Relaxed structures from a DFT study of an O vacancy holding one H in amorphous Ga-Zn oxide (Ga:Zn = 2:1)

They can include metastable forms and reference structures, such as a clean host or a free molecule. Learned potentials proposed many of the starting structures, and made any amorphous part.

A periodic cell (Ga48HO95Zn24, charge -1), relaxed in HSE06:
168
Lattice="12.9038 0 0 0 12.9038 0 0 0 12.9038" pbc="T T T"
O 10.85 2.497 0.017
Ga 5.614 2.67 0.148
O 9.296 5 0.154
Zn 9.988 8.84 0.243
O 8.992 0.052 0.274
Ga 9.152 3.168 0.294
O 5.778 0.697 0.414
O 0.968 3.36 0.436
Ga 4.685 9.333 0.486
O 4.292 11.098 0.558
O 3.816 3.075 0.711
O 11.282 7.357 0.721
Ga 12.263 10.678 0.799
O 1.89 0.615 1.113
O 11.729 4.696 1.186
O 6.366 8.975 1.23
O 11.53 12.483 1.228
O 1.804 5.925 1.339
Ga 1.767 7.73 1.388
O 9.205 10.238 1.407
Ga 10.279 6.007 1.536
O 8.734 7.198 1.505
Ga 6.942 7.168 1.569
O 3.563 8.355 1.599
Ga 9.758 11.972 1.629
Ga 5.216 12.267 1.601
O 6.011 3.163 1.972
Zn 12.863 0.745 2.116
O 9.077 2.749 2.103
Zn 0.577 4.585 2.052
Ga 7.581 10.003 2.118
O 6.824 11.704 2.348
Ga 4.198 3.373 2.476
Zn 10.865 3.416 2.531
Ga 2.601 0.571 2.798
O 0.92 8.491 2.856
Ga 12.131 9.393 2.857
Ga 7.537 3.002 3.024
O 5.881 6.912 3.003
O 12.235 2.272 3.149
O 4.12 12.48 3.067
O 10.354 5.238 3.247
Ga 4.444 8.007 3.23
O 9.381 12.277 3.388
O 3.141 2.217 3.498
O 4.137 4.762 3.576
O 10.976 8.103 3.634
O 1.05 12.883 3.553
O 7.904 9.318 3.805
Ga 7.64 12.616 3.799
O 7.131 1.438 3.982
O 0.784 4.561 3.991
O 7.626 4.556 3.965
O 4.994 9.634 3.976
Zn 5.858 5.329 4.256
O 3.116 7.348 4.304
O 12.002 10.707 4.263
Zn 2.5 5.394 4.424
Ga 9.406 8.402 4.52
Zn 3.786 11.129 4.519
Zn 11.983 6.591 4.561
O 1.939 10.497 4.635
Ga 0.118 2.956 4.657
Ga 1.729 8.628 4.687
Ga 9.28 5.216 4.773
Ga 0.541 11.703 4.838
Zn 10.315 11.349 4.893
Ga 6.532 9.853 4.965
O 8.559 6.905 5.085
O 7.074 11.598 5.245
Ga 2.987 2.403 5.387
O 0.592 7.371 5.363
O 1.288 1.834 5.595
Zn 6.109 1.778 5.575
O 10.946 5.615 5.795
O 9.751 9.61 5.909
O 4.245 1.276 5.964
O 5.281 6.197 5.997
O 9.222 3.791 6.139
O 2.976 4.117 6.088
O 12.05 2.847 6.223
O 6.212 3.564 6.174
O 9.505 12.477 6.226
Zn 7.064 6.957 6.266
Zn 3.772 7.284 6.378
O 6.458 8.803 6.446
O 4.327 11.353 6.44
O 2.659 8.838 6.513
O 12.849 12.393 6.458
Ga 10.94 4.147 6.872
Zn 4.85 4.564 7.024
Ga 7.79 12.245 6.958
O 6.536 0.646 7.115
Ga 0.183 1.297 7.097
Ga 7.703 3.893 7.135
Ga 4.77 0.064 7.261
Zn 0.869 7.433 7.273
Ga 10.69 9.501 7.436
Ga 3.274 10.225 7.486
O 7.55 5.682 7.646
O 2.513 6.434 7.556
O 12.479 9.025 7.575
Ga 2.353 4.686 7.823
Ga 10.424 12.722 7.79
Zn 0.197 10.907 7.993
O 11.445 1.25 8.199
Ga 6.318 9.372 8.171
O 7.168 10.978 8.193
O 11.086 11.118 8.365
O 2.018 11.157 8.37
O 8.766 0.047 8.631
O 1.298 1.2 8.565
O 0.833 4.105 8.558
O 3.918 4.089 8.662
O 10.912 4.466 8.692
O 4.55 9.442 8.699
O 7.793 3.115 8.769
O 10.251 8.477 8.943
O 4.306 0.119 8.987
O 12.882 6.744 8.963
O 7.342 8.193 9.198
Ga 7.17 6.292 9.295
Ga 12.1 8.302 9.425
Zn 2.389 12.726 9.433
Ga 8.195 1.527 9.53
Ga 12.483 5.034 9.55
Zn 9.318 4.092 9.74
Zn 1.344 2.625 9.81
Ga 11.344 1.647 10.007
O 5.557 5.986 9.998
Ga 7.453 11.54 9.99
Ga 8.855 8.825 10.13
O 12.899 9.801 10.147
O 9.634 2.267 10.431
O 8.432 5.625 10.435
O 8.976 10.617 10.425
Ga 4.143 4.165 10.502
Ga 4.491 9.91 10.517
Zn 4.588 1.114 10.566
Zn 10.999 11.056 10.603
O 7.199 0.404 10.678
O 12.465 2.903 10.697
O 6.042 10.747 10.815
O 11.445 0.028 10.852
H 11.562 7.794 11.026
O 2.528 3.368 11.067
O 2.851 10.384 11.1
O 5.259 2.795 11.197
O 2.857 0.494 11.319
O 12.456 5.353 11.434
Ga 1.196 9.704 11.519
Ga 5.158 6.687 11.627
O 8.923 7.989 11.735
O 3.849 5.476 11.822
O 4.696 8.46 11.769
Ga 8.365 6.292 12.153
Ga 12.372 7.044 12.203
O 11.149 10.199 12.337
Zn 10.834 0.611 12.528
Ga 7.461 0.691 12.496
Ga 12.26 3.714 12.472
O 1.033 8.073 12.539
Zn 2.31 1.997 12.614
O 7.547 2.545 12.578
Zn 2.597 11.979 12.637
Zn 2.424 4.69 12.816
O 6.587 6.374 12.809
O 0.973 10.926 12.875

A periodic cell (Ga48O96Zn24), relaxed in r2SCAN:
168
Lattice="12.9038 0 0 0 12.9038 0 0 0 12.9038" pbc="T T T"
O 10.704 2.748 0.085
O 8.918 0.056 0.219
Ga 5.529 2.692 0.177
O 6.663 6.329 0.167
O 5.737 0.72 0.37
Ga 9.008 3.407 0.473
O 9.216 5.233 0.497
Ga 4.766 9.329 0.55
O 0.922 3.369 0.571
O 4.298 11.086 0.577
O 3.737 3.086 0.746
O 11.219 7.476 0.803
O 1.868 0.595 1.067
O 11.53 12.689 1.051
Ga 1.754 7.79 1.323
O 6.434 8.943 1.306
O 9.34 10.188 1.339
O 11.703 4.826 1.39
O 1.754 5.976 1.372
Ga 9.847 11.949 1.481
O 3.601 8.324 1.586
Ga 5.245 12.267 1.599
Ga 6.995 7.166 1.813
Ga 10.362 6.212 1.865
O 5.9 3.137 2.023
Zn 12.879 0.763 2.093
Zn 0.595 4.651 2.146
Ga 7.693 10.026 2.06
O 9.015 2.812 2.22
O 6.87 11.705 2.306
O 8.734 7.188 2.362
Ga 4.077 3.393 2.523
O 0.928 8.871 2.494
Zn 10.863 3.386 2.564
Ga 2.586 0.51 2.75
Ga 7.407 2.911 3.052
O 4.134 12.473 3.064
O 12.27 2.273 3.155
O 5.813 6.957 3.176
Ga 4.371 8.083 3.276
O 9.442 12.223 3.262
O 3.1 2.151 3.513
O 10.99 7.689 3.546
O 1.032 12.827 3.52
O 3.952 4.787 3.635
O 10.421 5.093 3.577
Ga 12.412 8.87 3.593
O 7.903 9.358 3.781
Ga 7.72 12.55 3.79
O 7.159 1.36 4.026
O 7.401 4.472 4.011
O 4.96 9.696 4.029
O 0.653 4.659 4.121
O 12.03 10.61 4.14
Ga 9.277 8.118 4.201
Zn 5.668 5.349 4.31
O 3.072 7.46 4.399
Zn 12.021 6.119 4.524
Zn 3.847 11.248 4.615
Ga 0.115 2.925 4.689
Ga 8.992 5.082 4.715
Zn 2.436 5.37 4.729
Zn 10.237 11.097 4.7
Ga 0.456 11.719 4.842
O 0.317 7.882 5.013
Ga 6.541 9.848 4.975
O 1.979 10.618 4.951
Ga 1.91 8.769 5.095
O 8.58 6.778 5.245
O 7.12 11.586 5.269
Ga 3.074 2.175 5.408
O 1.311 1.796 5.592
O 9.849 9.375 5.649
Zn 6.226 1.687 5.667
O 4.369 1.034 5.909
O 5.24 6.091 6.128
O 9.592 12.301 6.072
O 3.18 3.806 6.216
O 9.372 4.023 6.227
O 12.05 2.84 6.26
O 12.571 12.55 6.337
O 6.342 3.434 6.363
O 11.718 5.813 6.366
Zn 7.036 6.881 6.363
Zn 3.738 7.155 6.435
O 6.515 8.747 6.442
O 4.493 11.234 6.523
O 2.027 6.087 6.647
O 2.749 8.719 6.785
Ga 11.113 4.241 7.016
Zn 0.26 6.977 7.042
Ga 7.962 12.166 7.004
Ga 0.229 1.347 7.112
Zn 4.93 4.396 7.147
O 6.705 0.596 7.229
Ga 7.844 3.868 7.262
Ga 10.673 9.321 7.258
Ga 4.954 12.853 7.323
Ga 10.797 12.589 7.432
O 12.43 8.789 7.52
Ga 3.387 10.207 7.6
Ga 2.279 4.599 7.7
O 7.482 5.612 7.772
O 11.566 1.157 8.243
Ga 6.402 9.287 8.175
Zn 0.32 10.459 8.236
O 7.126 10.965 8.237
O 11.184 10.966 8.264
O 2.034 11.203 8.265
O 9.09 12.811 8.494
O 1.388 1.241 8.555
O 0.835 4.037 8.598
O 3.833 4.468 8.739
O 8.057 2.999 8.829
O 10.129 8.383 8.76
O 4.647 9.38 8.78
O 10.973 4.326 8.868
O 4.356 0.111 9.006
O 0.071 6.655 9.042
O 7.319 8.091 9.287
Ga 8.432 1.319 9.4
Ga 7.192 6.201 9.438
Ga 11.977 8.138 9.45
Zn 2.423 12.722 9.389
Ga 12.541 4.992 9.672
Zn 1.45 2.616 9.865
Zn 9.419 3.943 9.943
Ga 11.576 1.561 10.005
O 0.1 9.64 10.032
Ga 7.362 11.435 10.067
Ga 8.941 8.649 10.168
Zn 10.736 11.083 10.236
O 5.662 5.822 10.297
O 8.884 10.482 10.368
Zn 4.567 1.184 10.54
O 9.798 1.999 10.517
O 7.332 0.366 10.603
Ga 4.153 4.309 10.586
O 8.518 5.533 10.559
Ga 4.568 9.833 10.588
O 12.579 2.809 10.848
O 5.953 10.877 11.02
O 2.528 3.463 11.141
O 11.166 7.793 11.053
O 2.899 10.315 11.063
O 11.623 12.874 11.052
O 5.226 2.837 11.212
O 2.833 0.544 11.269
Ga 1.239 9.606 11.449
O 12.482 5.32 11.551
O 4.814 8.431 11.844
Ga 5.237 6.651 11.883
O 8.641 8.088 11.909
O 3.841 5.532 12
O 11.034 10.499 12.084
Ga 8.378 6.318 12.211
Zn 10.402 0.994 12.305
Ga 12.286 7.048 12.267
Ga 7.405 0.759 12.426
O 1.028 8.035 12.458
Ga 12.251 11.736 12.505
Zn 2.725 11.943 12.507
Zn 2.268 2.023 12.636
O 7.517 2.628 12.63
Ga 12.243 3.766 12.595
O 0.982 11.057 12.602
Zn 2.352 4.731 12.867
Zn 10.201 8.959 12.866

A periodic cell (Ga48HO95Zn24, charge +1), relaxed in r2SCAN:
168
Lattice="12.9038 0 0 0 12.9038 0 0 0 12.9038" pbc="T T T"
O 6.703 6.366 0.015
O 9.011 0.284 0.212
Ga 5.566 2.691 0.17
O 10.898 2.732 0.193
Zn 2.489 4.667 0.185
Zn 9.945 9.01 0.293
O 5.789 0.725 0.388
Ga 9.093 3.276 0.353
O 9.331 5.111 0.374
Ga 12.172 10.91 0.365
Ga 4.763 9.357 0.474
O 0.772 3.731 0.589
O 4.283 11.101 0.595
O 3.745 3.07 0.763
O 1.817 0.71 1.054
O 11.871 6.266 1.101
O 9.011 10.495 1.101
O 11.492 12.506 1.084
O 6.422 8.999 1.282
O 11.574 9.456 1.33
Ga 1.883 7.733 1.51
O 3.662 8.377 1.616
Ga 9.678 12.134 1.562
Ga 5.217 12.297 1.611
Ga 7.023 7.228 1.652
O 8.86 7.44 1.655
O 2.034 5.921 1.79
Ga 10.168 6.155 1.844
Zn 12.884 0.747 1.994
O 5.965 3.131 1.983
Zn 0.273 4.981 1.99
O 8.958 2.592 2.079
Ga 7.61 10.085 2.15
O 6.803 11.754 2.42
Ga 4.176 3.336 2.539
Zn 10.695 3.059 2.646
Ga 2.542 0.566 2.767
O 0.998 8.588 2.899
Ga 12.13 9.075 3.029
O 4.073 12.495 3.049
O 12.29 2.267 3.057
Ga 7.46 2.96 3.053
O 5.962 6.939 3.087
O 10.355 4.924 3.188
Ga 4.543 8.091 3.267
O 9.395 12.291 3.349
O 0.977 12.785 3.428
O 3.108 2.19 3.516
O 4.137 4.733 3.639
O 10.953 7.752 3.636
Zn 2.429 5.613 3.85
O 8.07 9.405 3.825
O 7.605 4.542 3.922
O 0.587 4.742 3.937
Ga 7.663 12.625 3.872
O 5.082 9.715 3.999
O 7.135 1.436 4.052
O 11.948 10.601 4.095
Zn 5.84 5.327 4.33
O 3.172 7.425 4.281
Ga 0.183 3.008 4.549
Zn 3.801 11.181 4.544
Ga 9.449 8.275 4.61
Zn 12.197 6.296 4.684
Ga 9.264 5.108 4.768
Ga 1.79 8.692 4.805
O 1.925 10.576 4.771
Zn 10.237 11.151 4.793
Ga 0.432 11.677 4.774
O 8.505 6.797 5.024
Ga 6.628 9.886 4.989
O 7.152 11.617 5.338
O 1.326 1.826 5.449
Ga 3.063 2.362 5.429
O 0.66 7.364 5.356
Zn 6.195 1.785 5.675
O 10.883 5.553 5.798
O 4.339 1.207 5.964
O 9.868 9.451 5.987
O 12.113 2.888 6.119
O 9.192 3.675 6.107
O 5.267 6.156 6.09
O 9.597 12.352 6.142
O 6.224 3.591 6.212
O 3.022 4.016 6.201
O 12.567 12.58 6.239
Zn 7.058 6.883 6.283
Zn 3.678 7.139 6.394
O 6.631 8.775 6.431
O 2.761 8.813 6.514
O 4.414 11.312 6.452
Ga 10.902 4.041 6.842
Ga 0.261 1.398 6.98
Zn 4.811 4.487 7.098
Ga 7.977 12.236 7.076
O 6.702 0.66 7.214
Ga 7.72 3.878 7.18
Ga 4.93 0.006 7.26
Zn 0.76 7.437 7.336
O 12.646 9.087 7.334
Ga 10.928 12.591 7.364
Ga 10.879 9.363 7.52
Ga 3.328 10.211 7.484
O 2.377 6.423 7.626
O 7.637 5.672 7.698
Ga 2.306 4.65 7.824
O 11.551 1.253 8.091
Ga 6.372 9.323 8.133
O 7.077 11.011 8.248
O 1.48 1.238 8.367
O 2.078 11.111 8.441
O 11.21 11.065 8.396
O 0.787 4.027 8.57
Zn 0.346 10.432 8.556
O 9.062 12.857 8.617
O 10.88 4.239 8.676
O 4.608 9.363 8.694
O 7.848 3.056 8.791
O 3.852 4.109 8.769
O 12.588 6.728 8.901
O 4.422 0.046 8.975
O 10.326 8.53 9.151
Ga 7.188 6.246 9.346
O 7.335 8.166 9.274
Zn 2.486 12.771 9.32
Ga 8.308 1.412 9.405
Ga 12.409 5.002 9.431
Zn 1.44 2.543 9.745
Zn 9.304 4.015 9.803
Ga 11.353 1.558 9.867
O 5.626 5.874 10.132
Ga 11.862 7.902 10.1
Ga 7.137 11.52 10.061
Ga 8.822 8.825 10.206
Zn 10.303 11.53 10.151
O 0.1 9.408 10.283
O 9.68 2.187 10.476
O 8.524 5.619 10.474
Ga 4.489 9.748 10.504
O 8.661 10.611 10.53
O 7.166 0.442 10.604
Zn 4.746 0.982 10.574
Ga 4.058 4.118 10.597
O 12.631 2.491 10.762
O 11.373 0.015 10.859
O 5.75 10.92 10.999
O 5.174 2.737 11.245
O 2.422 3.319 11.174
H 11.802 10.012 11.209
O 2.875 10.165 11.18
O 2.935 0.397 11.261
O 12.28 5.151 11.318
Ga 1.327 9.374 11.662
Ga 5.218 6.589 11.75
O 9.048 7.988 11.829
O 4.839 8.386 11.802
O 11.094 10.36 11.815
O 3.853 5.42 11.969
Ga 12.386 3.546 12.236
Ga 8.437 6.278 12.173
Ga 12.284 6.865 12.272
Ga 7.447 0.823 12.418
Zn 10.765 0.878 12.42
Zn 2.429 1.897 12.536
O 7.523 2.692 12.522
Zn 2.674 11.828 12.479
O 1.122 7.818 12.688
O 1.002 10.796 12.847

A periodic cell (Ga48HO95Zn24, charge +1), relaxed in HSE06:
168
Lattice="12.9038 0 0 0 12.9038 0 0 0 12.9038" pbc="T T T"
O 6.706 6.374 0.005
O 9.004 0.284 0.23
Ga 5.562 2.676 0.179
O 10.884 2.731 0.18
Zn 2.49 4.66 0.178
Zn 9.95 9.028 0.284
O 5.792 0.715 0.396
Ga 9.087 3.265 0.357
O 9.314 5.098 0.358
Ga 12.183 10.918 0.363
Ga 4.769 9.348 0.473
O 0.754 3.751 0.575
O 4.302 11.093 0.579
O 3.746 3.067 0.768
O 1.792 0.741 1.083
O 11.85 6.262 1.087
O 9.006 10.495 1.109
O 11.492 12.504 1.087
O 6.425 9.001 1.286
O 11.578 9.478 1.337
Ga 1.881 7.745 1.511
Ga 7.022 7.23 1.64
O 8.856 7.421 1.647
O 3.658 8.392 1.617
Ga 9.682 12.129 1.565
Ga 5.215 12.287 1.611
O 2.03 5.934 1.777
Ga 10.147 6.124 1.812
Zn 12.875 0.756 2.02
O 5.957 3.116 1.989
Zn 0.271 4.994 1.979
O 8.944 2.6 2.084
Ga 7.609 10.085 2.156
O 6.796 11.748 2.427
Ga 4.173 3.323 2.542
Zn 10.667 3.054 2.685
Ga 2.538 0.567 2.773
O 0.992 8.586 2.9
Ga 12.13 9.091 3.032
O 4.058 12.478 3.031
O 12.268 2.274 3.081
Ga 7.449 2.958 3.06
O 5.948 6.94 3.06
O 10.328 4.927 3.179
Ga 4.543 8.098 3.262
O 9.385 12.286 3.345
O 0.98 12.796 3.448
O 3.127 2.175 3.529
O 4.123 4.724 3.628
O 10.963 7.779 3.658
Zn 2.426 5.626 3.82
O 8.073 9.4 3.825
O 7.589 4.534 3.934
O 0.578 4.749 3.927
Ga 7.659 12.622 3.873
O 5.091 9.708 4.007
O 7.137 1.431 4.055
O 11.949 10.613 4.098
Zn 5.822 5.339 4.309
O 3.173 7.433 4.271
Zn 3.799 11.17 4.545
Ga 0.174 3.026 4.555
Ga 9.452 8.276 4.617
Zn 12.193 6.323 4.685
Ga 9.253 5.117 4.763
Ga 1.795 8.692 4.809
O 1.919 10.571 4.769
Zn 10.233 11.157 4.795
Ga 0.433 11.678 4.777
O 8.503 6.802 5.022
Ga 6.637 9.882 4.991
O 7.169 11.606 5.335
Ga 3.062 2.363 5.437
O 0.67 7.369 5.363
O 1.321 1.854 5.453
Zn 6.194 1.78 5.679
O 10.879 5.554 5.78
O 4.336 1.208 5.965
O 9.874 9.449 5.99
O 12.113 2.902 6.128
O 9.192 3.69 6.103
O 5.274 6.153 6.079
O 9.601 12.356 6.15
O 6.229 3.572 6.239
O 3.032 4.004 6.228
O 12.574 12.589 6.239
Zn 7.06 6.885 6.291
Zn 3.681 7.136 6.39
O 6.637 8.779 6.436
O 2.782 8.82 6.503
O 4.407 11.319 6.456
Ga 10.898 4.055 6.832
Ga 0.256 1.406 6.977
Zn 4.817 4.484 7.098
Ga 7.984 12.236 7.081
O 6.697 0.641 7.203
Ga 7.726 3.877 7.183
Ga 4.927 0.009 7.255
Zn 0.767 7.436 7.339
O 12.646 9.086 7.342
Ga 10.939 12.593 7.357
Ga 10.884 9.367 7.52
Ga 3.338 10.208 7.487
O 2.39 6.427 7.63
O 7.636 5.667 7.702
Ga 2.322 4.66 7.84
O 11.55 1.25 8.093
Ga 6.385 9.328 8.134
O 7.096 11.008 8.254
O 1.462 1.249 8.37
O 2.09 11.099 8.447
O 11.213 11.068 8.384
O 0.801 4.052 8.589
Zn 0.355 10.423 8.561
O 9.057 12.857 8.621
O 10.884 4.262 8.662
O 4.622 9.36 8.69
O 7.867 3.044 8.783
O 3.859 4.123 8.787
O 12.587 6.736 8.903
O 4.41 0.079 8.961
O 10.332 8.54 9.15
Ga 7.202 6.255 9.345
O 7.355 8.171 9.265
Zn 2.483 12.781 9.292
Ga 8.317 1.409 9.417
Ga 12.406 5.014 9.426
Zn 1.417 2.557 9.75
Zn 9.311 4.018 9.787
Ga 11.351 1.55 9.867
O 5.64 5.903 10.121
Ga 11.864 7.91 10.095
Ga 7.152 11.516 10.063
Zn 10.308 11.527 10.136
Ga 8.831 8.824 10.207
O 0.1 9.409 10.289
O 9.687 2.191 10.47
O 8.526 5.619 10.471
Ga 4.499 9.725 10.5
O 8.669 10.605 10.534
O 7.185 0.431 10.615
Zn 4.729 0.976 10.58
Ga 4.047 4.096 10.609
O 12.619 2.482 10.769
O 11.36 0.016 10.861
O 5.753 10.908 10.971
O 2.424 3.3 11.184
H 11.811 10.011 11.214
O 2.884 10.122 11.18
O 2.93 0.384 11.264
O 5.171 2.727 11.257
O 12.268 5.147 11.309
Ga 5.221 6.582 11.74
Ga 1.324 9.363 11.661
O 9.06 7.982 11.824
O 4.851 8.379 11.806
O 11.11 10.362 11.817
O 3.861 5.411 11.958
Ga 12.369 3.547 12.231
Ga 8.434 6.28 12.164
Ga 12.287 6.856 12.266
Ga 7.446 0.818 12.425
Zn 10.754 0.871 12.424
Zn 2.697 11.786 12.44
Zn 2.425 1.877 12.544
O 7.517 2.679 12.535
O 1.119 7.818 12.693
O 1.006 10.794 12.831

A periodic cell (Ga48HO95Zn24, charge +1), relaxed in r2SCAN:
168
Lattice="12.9038 0 0 0 12.9038 0 0 0 12.9038" pbc="T T T"
O 6.666 6.349 0.02
Zn 9.773 9.22 0.031
O 8.978 0.177 0.219
O 10.865 2.646 0.211
Ga 5.557 2.705 0.164
Zn 2.452 4.747 0.157
Ga 12.147 10.874 0.186
O 9.348 5.086 0.345
O 5.786 0.744 0.407
Ga 9.08 3.257 0.36
O 0.674 3.926 0.476
Ga 4.815 9.398 0.5
O 4.314 11.135 0.611
O 3.719 3.135 0.742
O 1.872 0.738 1.035
O 11.783 9.21 1.149
O 11.505 12.422 1.075
O 11.856 6.37 1.18
O 6.482 9.007 1.271
O 9.176 10.414 1.35
Ga 1.994 7.794 1.605
Ga 9.712 12.142 1.622
Ga 5.252 12.311 1.643
Ga 7.006 7.205 1.66
O 8.823 7.398 1.67
O 3.744 8.426 1.677
O 2.045 5.969 1.805
Ga 10.133 6.139 1.834
Zn -0.001 0.649 1.954
O 5.942 3.17 1.96
Zn 0.26 5.074 1.985
O 8.935 2.56 2.079
Ga 7.64 10.051 2.22
O 6.856 11.747 2.409
Ga 4.15 3.389 2.519
Zn 10.699 3.004 2.623
Ga 2.571 0.585 2.763
O 12.311 2.209 2.982
Ga 7.433 2.962 3.034
O 1.014 8.568 2.983
Ga 12.138 9.049 2.982
O 10.32 4.871 3.139
O 5.977 6.953 3.122
O 4.097 12.507 3.071
Ga 4.582 8.113 3.334
O 9.428 12.369 3.393
O 1.021 12.747 3.398
O 3.121 2.21 3.507
O 4.109 4.763 3.645
O 10.977 7.767 3.677
O 7.567 4.556 3.881
O 0.575 4.701 3.908
Zn 2.395 5.632 3.921
O 8.087 9.406 3.899
Ga 7.679 12.643 3.873
O 7.078 1.435 4.015
O 5.112 9.752 4.012
O 11.937 10.613 3.979
Zn 5.816 5.327 4.34
O 3.2 7.444 4.318
Ga 0.181 2.952 4.487
Zn 3.794 11.186 4.555
Ga 9.234 5.09 4.711
Zn 12.216 6.301 4.721
Ga 9.466 8.265 4.652
Ga 0.435 11.65 4.744
O 1.925 10.549 4.81
Zn 10.269 11.14 4.797
Ga 1.789 8.662 4.875
O 8.513 6.782 5.036
Ga 6.634 9.908 5.034
O 7.155 11.642 5.336
O 1.332 1.798 5.418
Ga 3.057 2.365 5.424
O 0.776 7.216 5.415
Zn 6.169 1.776 5.654
O 10.871 5.486 5.729
O 4.318 1.201 5.974
O 12.07 2.774 6.032
O 9.135 3.62 6.012
O 9.908 9.423 6.031
O 5.266 6.148 6.11
O 9.614 12.312 6.14
O 6.213 3.576 6.207
O 3.003 4.025 6.192
O 12.561 12.526 6.214
Zn 7.064 6.869 6.291
Zn 3.688 7.129 6.447
O 6.612 8.76 6.441
O 4.448 11.299 6.451
O 2.763 8.797 6.58
Ga 10.854 3.932 6.707
Ga 0.268 1.331 6.945
Zn 4.807 4.473 7.098
Ga 7.982 12.245 7.062
O 6.699 0.665 7.193
Ga 7.722 3.837 7.169
Ga 4.939 0.001 7.26
O 12.695 9.045 7.252
Zn 0.82 7.431 7.437
Ga 10.895 12.546 7.415
Ga 3.363 10.217 7.506
Ga 10.937 9.299 7.55
O 7.63 5.628 7.689
O 2.417 6.408 7.718
Ga 2.301 4.629 7.829
O 11.597 1.196 8.104
Ga 6.39 9.322 8.143
O 7.105 11.007 8.239
O 1.506 1.254 8.335
O 11.278 11.009 8.399
O 2.098 11.16 8.389
O 0.744 4.016 8.527
O 10.802 4.223 8.511
Zn 0.41 10.385 8.495
O 9.084 12.857 8.564
O 4.639 9.397 8.729
O 7.893 3.029 8.783
O 3.849 4.069 8.76
O 4.449 0.026 8.984
O 12.631 6.749 9.075
Ga 12.295 5 9.233
O 7.362 8.113 9.215
O 10.435 8.476 9.203
Ga 7.176 6.193 9.337
Zn 2.499 12.785 9.321
Ga 8.375 1.395 9.406
Zn 1.452 2.552 9.724
Zn 9.358 3.992 9.806
Ga 11.417 1.453 9.887
Ga 7.263 11.513 10.049
O 5.6 5.884 10.133
Ga 8.852 8.757 10.128
O 0.374 9.302 10.169
Ga 11.977 7.987 10.297
Zn 10.571 11.249 10.259
Zn 4.75 1.069 10.51
O 9.758 2.152 10.465
O 8.491 5.557 10.478
Ga 4.572 9.831 10.533
O 8.755 10.545 10.466
O 7.231 0.431 10.599
Ga 4.053 4.178 10.59
O 12.687 2.401 10.794
O 11.414 12.835 10.9
O 5.929 10.87 11.046
O 2.405 3.386 11.145
O 11.663 4.856 11.075
O 2.955 0.487 11.233
O 5.171 2.788 11.242
O 2.98 10.361 11.165
H 11.552 5.728 11.492
Ga 1.445 9.541 11.614
Ga 5.198 6.633 11.745
O 8.972 7.939 11.777
O 4.807 8.426 11.825
O 11.055 10.189 11.82
O 3.816 5.486 11.947
Ga 12.298 3.469 12.213
Ga 8.395 6.237 12.171
Ga 7.437 0.796 12.423
Zn 10.702 0.803 12.405
Zn 2.447 1.96 12.504
O 7.528 2.664 12.512
Zn 2.708 11.958 12.521
Ga 12.26 7.703 12.819
O 1.244 8.076 12.814
O 0.999 10.953 12.756
